Relaxed point defects in Y5Al3Se12 (Ia-3d)

Each is one defect in a periodic cell, named by the atoms that it adds and removes. Nearby atoms may have rearranged, and its site needn't be the most stable one. Unless it was free, the lattice is the bulk crystal's, which may come from another functional.

One Se vacancy (Al12Se47Y20), relaxed in r2SCAN+rVV10:
79
Lattice="8.0357 8.0357 -8.0357 8.0357 8.0357 8.0357 8.0357 -8.0357 8.0357" pbc="T T T"
Se 9.577 4.935 -4.469
Y 10.174 7.8 -3.955
Se 12.607 6.522 -2.965
Se 7.597 7.007 -2.703
Y 8.049 4.061 -1.99
Se 5.071 4.493 -1.452
Se 13.025 11.594 -1.467
Se 11.051 3.596 -1.413
Se 10.6 8.486 -1.068
Se 15.012 5.58 -0.509
Y 8.012 7.995 -0.134
Y 3.968 2.032 0.024
Al 12.071 2.013 0.027
Al 12.035 10.036 0.012
Y 12.042 6.042 0.077
Y 15.851 0.052 0.333
Se 6.977 2.523 0.49
Se 9.057 5.49 0.5
Se 14.984 13.477 0.502
Se 10.534 0.527 1.043
Se 2.415 -0.486 1.1
Se 13.52 8.518 1.063
Se 13.247 3.475 1.502
Al 8.016 3.996 2.034
Y 16.097 4.386 1.972
Al 16.064 12.023 2.028
Se 16.521 7.178 2.494
Se 7.635 -1.094 2.552
Se 12.487 -1.478 2.91
Se 4.48 1.414 2.958
Se 11.57 6.561 3.038
Al 14.399 0.103 3.422
Se 9.574 3.027 3.548
Se 6.506 4.996 3.586
Se 14.576 11.016 3.58
Y 12.027 -3.968 4.03
Al 6.078 -0.018 3.98
Y 10.175 0.065 3.985
Y 19.956 3.924 4.024
Y 12.157 3.965 4.036
Al 18.099 8.062 4.044
Al 9.97 8.008 4.083
Y 13.994 8.116 4.056
Se 17.281 2.743 4.197
Se 14.658 5.196 4.492
Se 9.5 -2.97 4.592
Se 12.749 1.405 4.899
Se 19.561 6.5 5.05
Se 11.485 9.549 5.104
Se 7.566 1.131 5.414
Se 16.554 9.104 5.513
Se 8.436 7.072 5.663
Al 16.079 3.943 5.93
Y 8.059 4.097 6.031
Al 8.045 -4.053 6.113
Se 11.045 4.506 6.547
Se 10.619 -0.375 6.948
Se 21.493 8.447 7.003
Se 13.443 7.611 7.061
Se 17.109 5.422 7.512
Se 15.05 2.556 7.56
Se 8.967 -5.499 7.784
Y 8.025 0.104 7.941
Al 12.069 -1.948 7.992
Y 12.124 2.012 7.957
Y 16.054 7.992 8.025
Al 11.998 6.031 8.098
Y 20.006 5.986 8.095
Se 9.119 2.594 8.493
Se 13.554 -0.466 9.063
Se 11.004 -3.443 9.505
Se 18.988 3.478 9.549
Se 13.106 4.485 9.524
Y 16.091 3.965 10.08
Se 16.508 0.938 10.538
Se 11.629 1.435 11.003
Y 14.077 -0.082 12.055
Y 12.14 3.939 12.094
Se 14.674 2.89 12.583
